Relaxed surfaces of SnZnGa2Li4O8 (P43212)

Miller indices refer to the conventional cell with roughly a = 8.4 Å, c = 8.4 Å. A slab's termination, or an adsorbate's site, needn't be the most stable one. Unless it was free, the lattice is the bulk crystal's, which may come from another functional.

A (100) slab (16 Ga, 32 Li, 64 O, 8 Sn and 8 Zn atoms), relaxed in r2SCAN+rVV10:
128
Lattice="8.3949 0 0 0 8.4011 0 0 0 29.2167" pbc="T T F"
O 4.281 7.422 7.115
O 6.312 0.978 7.16
Zn 4.242 1.086 7.218
Li 8.333 1.309 7.233
O 0.14 3.299 7.187
O 8.323 7.119 7.162
Li 2.219 7.157 7.234
O 2.08 1.238 7.296
O 4.029 3.14 7.334
Li 6.399 3.099 7.285
O 2.003 5.164 7.282
Li 4.056 5.249 7.316
O 6.401 5.279 7.324
Sn 6.285 7.37 7.269
Ga 2.071 3.244 7.382
Ga 0.073 5.187 7.41
Sn 2.096 1.039 9.337
Ga 4.249 3.137 9.3
O 6.202 3.227 9.32
O 8.295 5.232 9.346
O 6.296 7.227 9.314
Li 6.31 1.089 9.371
O 4.16 1.153 9.376
O 2.184 3.124 9.36
Li 8.344 3.181 9.439
O 4.294 5.171 9.382
Ga 6.334 5.203 9.356
Li 2.029 5.272 9.391
Zn 8.392 7.305 9.397
O 2.109 7.396 9.44
Li 4.227 7.398 9.358
O 0.03 1.034 9.456
O 4.189 3.204 11.343
O 1.994 0.96 11.417
Zn 6.293 3.088 11.402
O 6.256 5.237 11.351
Li 8.382 5.319 11.428
Li 6.377 7.362 11.446
O 6.397 1.02 11.536
Ga 8.349 0.99 11.458
Li 4.275 1.055 11.464
O 0.015 3.02 11.515
Li 2.103 3.145 11.461
Sn 4.196 5.248 11.459
O 2.133 5.367 11.468
O 4.092 7.321 11.525
O 0.102 7.425 11.482
Ga 2.052 7.353 11.512
O 4.296 0.969 13.532
Ga 6.25 1.045 13.506
O 8.296 1.072 13.488
Li 6.294 5.235 13.548
O 4.214 5.368 13.504
O 2.198 7.375 13.484
Li 2.176 1.034 13.57
O 6.33 3.035 13.555
Sn 0 3.144 13.56
Li 4.197 3.099 13.6
Zn 2.097 5.304 13.615
Li 0.082 7.346 13.552
Ga 4.15 7.4 13.558
O 6.193 7.421 13.585
O 2.066 3.154 13.666
O 8.376 5.189 13.673
O 6.315 0.989 15.544
Zn 4.199 1.103 15.602
O 0.104 3.22 15.632
Li 4.12 5.234 15.647
Li 2.099 7.3 15.616
O 4.23 7.355 15.551
Li 0.002 1.035 15.669
O 2.082 1.167 15.713
Li 6.214 3.146 15.665
Ga 2.146 3.2 15.659
O 4.098 3.174 15.733
Ga 0.046 5.245 15.711
O 2 5.17 15.684
O 6.395 5.272 15.729
O 8.361 7.235 15.662
Sn 6.296 7.344 15.657
O 4.163 1.166 17.749
O 2.204 3.12 17.692
Ga 4.244 3.152 17.705
O 6.194 3.225 17.734
O 8.294 5.221 17.68
O 6.282 7.221 17.701
Sn 2.1 1.047 17.758
Li 6.309 1.118 17.788
Li 8.314 3.161 17.771
O 4.302 5.161 17.799
Ga 6.342 5.191 17.759
Li 2.021 5.256 17.752
Zn 0.003 7.288 17.814
Li 4.193 7.346 17.756
O 0.04 1.036 17.866
O 2.107 7.405 17.873
O 2.002 0.971 19.835
Li 4.267 1.071 19.826
Zn 6.299 3.105 19.82
O 4.187 3.195 19.777
O 6.266 5.235 19.76
Li 8.381 5.289 19.846
O 2.136 5.354 19.841
Li 6.347 7.382 19.777
O 6.396 1.031 19.871
Ga 8.357 1.002 19.86
O 0 3.027 19.903
Li 2.069 3.197 19.859
Sn 4.2 5.239 19.88
Ga 2.047 7.337 19.917
O 4.112 7.324 19.857
O 0.094 7.427 19.896
Ga 6.223 0.987 21.806
Ga 4.226 7.445 21.834
Li 2.24 1.048 21.901
O 4.293 0.963 21.934
O 8.29 1.078 21.892
Sn 0.011 3.17 21.948
O 4.216 5.438 21.92
O 2.267 7.341 21.883
Li 8.292 7.3 21.931
Li 4.078 2.956 21.983
Zn 2.054 5.287 21.999
Li 6.358 5.51 21.983
O 6.156 7.5 22.029
O 6.368 2.919 22.054
O 2.015 3.222 22.102
O 8.379 5.179 22.056

A (100) slab (16 Ga, 32 Li, 64 O, 8 Sn and 8 Zn atoms), relaxed in r2SCAN+rVV10:
128
Lattice="8.3949 0 0 0 8.4011 0 0 0 29.1366" pbc="T T F"
O 8.137 1.111 6.978
O 4.332 0.889 7.162
Li 2.3 1.002 7.216
O 6.307 3.039 7.176
Li 6.149 5.256 7.2
O 4.151 5.415 7.169
O 2.218 7.39 7.203
Li 0.268 7.554 7.218
Ga 6.228 1.071 7.281
O 2.009 3.113 7.29
Sn 8.35 3.098 7.25
Li 4.275 3.421 7.275
O 0.041 5.127 7.273
Zn 2.147 5.366 7.255
Ga 4.105 7.312 7.323
O 6.17 7.436 7.259
O 6.325 1.003 9.258
Zn 4.189 1.106 9.256
O 0.078 3.197 9.3
Ga 2.139 3.193 9.292
Ga 0.055 5.244 9.342
Li 4.071 5.267 9.319
O 8.378 7.237 9.301
Li 2.075 7.335 9.256
Sn 6.315 7.34 9.316
O 4.248 7.374 9.303
O 2.074 1.17 9.374
O 4.095 3.173 9.372
Li 6.217 3.167 9.354
O 1.989 5.146 9.351
O 6.421 5.267 9.374
Li 8.359 1.1 9.463
O 2.203 3.122 11.339
O 8.303 5.22 11.331
Sn 2.11 1.053 11.425
O 4.169 1.174 11.415
Ga 4.239 3.159 11.361
O 6.194 3.232 11.393
Li 8.334 3.177 11.443
Li 2.007 5.241 11.404
O 4.305 5.176 11.442
Ga 6.355 5.197 11.417
O 6.305 7.221 11.364
Li 4.196 7.345 11.377
O 0.041 1.042 11.526
Li 6.279 1.091 11.467
Zn 0.015 7.282 11.476
O 2.117 7.41 11.54
O 4.179 3.211 13.404
O 6.267 5.242 13.41
O 2 0.978 13.495
Ga 8.351 0.997 13.519
Li 4.28 1.056 13.528
Zn 6.296 3.094 13.462
Li 2.105 3.161 13.537
Li 0.001 5.299 13.488
Sn 4.201 5.255 13.515
O 2.134 5.362 13.526
O 0.103 7.428 13.547
Li 6.38 7.361 13.507
O 6.399 1.025 13.592
O 0.021 3.031 13.574
O 4.099 7.325 13.591
Ga 2.056 7.352 13.572
O 8.297 1.076 15.545
O 2.201 7.376 15.545
Li 2.182 1.04 15.63
O 4.301 0.973 15.589
Ga 6.254 1.049 15.564
O 6.332 3.039 15.611
Sn 0.003 3.146 15.621
Li 4.198 3.103 15.649
Li 6.302 5.24 15.599
O 4.219 5.37 15.563
Li 0.083 7.345 15.608
Ga 4.154 7.404 15.618
O 6.198 7.423 15.641
O 2.07 3.159 15.727
O 8.377 5.19 15.732
Zn 2.099 5.307 15.675
O 6.314 0.991 17.596
O 4.238 7.359 17.61
Zn 4.212 1.119 17.66
O 0.107 3.225 17.695
Ga 2.157 3.204 17.719
Li 6.204 3.16 17.733
O 1.997 5.169 17.744
Li 4.136 5.224 17.693
O 8.367 7.227 17.722
Li 2.082 7.31 17.669
Sn 6.308 7.348 17.711
Li 8.393 1.056 17.76
O 2.108 1.18 17.773
O 4.106 3.181 17.805
Ga 0.042 5.242 17.776
O 6.4 5.279 17.798
Li 4.161 7.301 19.673
O 0.05 1.027 19.834
Sn 2.118 1.061 19.82
O 4.18 1.164 19.835
O 2.223 3.134 19.763
Li 8.268 3.134 19.818
Ga 4.253 3.157 19.794
O 6.186 3.255 19.785
Li 2.02 5.234 19.783
O 4.275 5.205 19.837
Ga 6.336 5.208 19.845
O 8.293 5.228 19.764
O 6.271 7.231 19.763
Li 6.273 1.067 19.88
Zn 8.386 7.295 19.881
O 2.127 7.399 19.878
Ga 8.302 1.089 21.813
O 6.206 5.288 21.847
Li 4.465 0.847 21.918
O 1.973 0.965 21.877
O 6.415 1.011 21.934
Zn 6.344 3.035 21.882
Li 1.952 3.145 21.936
O 4.238 3.274 21.863
Li 0.078 4.98 21.862
Sn 4.153 5.304 21.887
Ga 2.03 7.33 21.855
Li 6.497 7.399 21.921
O 8.349 2.986 21.968
O 2.11 5.362 21.96
O 0.135 7.513 21.975
O 3.939 7.29 22.159

A (001) slab (16 Ga, 32 Li, 64 O, 8 Sn and 8 Zn atoms), relaxed in r2SCAN+rVV10:
128
Lattice="8.4011 0 0 0 8.4011 0 0 0 29.1731" pbc="T T F"
O 3.267 1.148 7.023
O 2.947 5.171 7.138
O 5.159 3.036 7.195
Li 7.333 3.256 7.185
O 7.47 5.278 7.167
Li 3.103 7.289 7.222
Zn 7.372 7.289 7.227
Li 1.243 0.745 7.284
Ga 5.184 1.036 7.322
O 7.14 1.025 7.254
Sn 3.139 3.155 7.265
O 1.083 3.262 7.322
Li 5.523 5.2 7.31
O 1.015 7.24 7.258
O 5.226 7.481 7.329
Ga 0.947 5.352 7.38
O 5.255 1.008 9.297
Sn 7.356 1.048 9.315
O 1.003 1.163 9.297
O 3.047 3.159 9.314
O 1.048 5.163 9.312
Zn 3.097 5.313 9.334
Li 7.392 5.299 9.293
Li 1.118 7.322 9.331
Ga 5.199 7.345 9.275
O 7.426 3.12 9.421
Ga 1.047 3.196 9.374
Li 5.22 3.154 9.373
O 5.23 5.351 9.359
O 3.233 7.375 9.436
O 7.205 7.416 9.391
Li 3.161 1.06 9.504
O 0.972 3.159 11.336
O 5.17 7.316 11.341
Zn 1.098 1.099 11.441
O 7.364 1.162 11.39
O 5.373 3.208 11.419
Li 1.057 5.238 11.356
Sn 5.254 5.251 11.439
Ga 3.154 7.394 11.396
Li 7.347 7.384 11.438
O 3.171 0.969 11.54
Li 5.239 1.061 11.499
Li 3.074 3.138 11.464
Ga 7.405 3.146 11.48
O 7.324 5.172 11.533
O 3.211 5.359 11.464
O 1.165 7.361 11.474
O 7.377 3.224 13.436
O 3.123 7.422 13.441
Ga 3.203 1.047 13.49
Li 7.306 1.097 13.542
Li 1.031 3.135 13.468
Zn 5.308 3.091 13.537
Li 3.166 5.244 13.542
O 5.365 5.239 13.506
O 7.407 7.232 13.517
Sn 1.05 7.348 13.538
O 1.166 0.991 13.561
O 5.174 1.023 13.635
O 3.158 3.037 13.569
Ga 7.353 5.195 13.583
O 0.975 5.276 13.637
Li 5.262 7.364 13.609
O 3.226 1.075 15.536
O 7.428 5.224 15.538
Li 1.035 1.043 15.631
Ga 5.248 0.995 15.59
Sn 3.15 3.147 15.635
Li 7.34 3.163 15.564
O 3.034 5.192 15.612
Li 5.296 5.297 15.631
O 1.042 7.237 15.604
Zn 7.293 7.292 15.636
O 7.237 1.039 15.667
O 5.195 3.031 15.656
O 1.077 3.221 15.732
Ga 0.998 5.247 15.683
Li 3.169 7.336 15.705
O 5.224 7.425 15.737
O 5.278 0.971 17.64
O 1.03 5.17 17.633
Sn 7.347 1.051 17.734
O 0.989 1.158 17.71
O 3.035 3.16 17.7
Li 5.255 3.183 17.735
Zn 3.103 5.3 17.732
Li 7.362 5.262 17.674
Li 1.126 7.338 17.709
Ga 5.197 7.347 17.693
Li 3.144 1.038 17.817
O 7.432 3.115 17.832
Ga 1.046 3.194 17.777
O 5.237 5.363 17.783
O 3.229 7.359 17.837
O 7.228 7.408 17.754
O 0.967 3.174 19.737
Li 1.039 5.26 19.669
Zn 1.104 1.112 19.839
O 7.372 1.151 19.814
Li 3.083 3.121 19.842
O 5.397 3.215 19.782
O 5.175 7.321 19.752
Ga 3.154 7.397 19.799
Li 7.382 7.355 19.8
O 3.153 0.962 19.861
Li 5.209 1.099 19.88
Ga 7.402 3.145 19.899
Sn 5.246 5.249 19.858
O 7.346 5.208 19.876
O 3.197 5.363 19.876
O 1.154 7.36 19.859
Ga 3.253 1.152 21.793
O 7.376 3.28 21.844
Li 7.079 1 21.863
O 3.186 3.039 21.915
Zn 5.23 3.088 21.946
Li 2.957 4.945 21.889
O 5.461 5.225 21.919
Ga 7.418 5.237 21.851
Sn 1.061 7.356 21.908
O 3.117 7.463 21.851
O 1.254 0.97 22.035
O 5.132 1.078 22.006
Li 1.097 3.088 21.951
O 7.443 7.237 21.978
Li 5.268 7.456 21.989
O 0.934 5.349 22.15
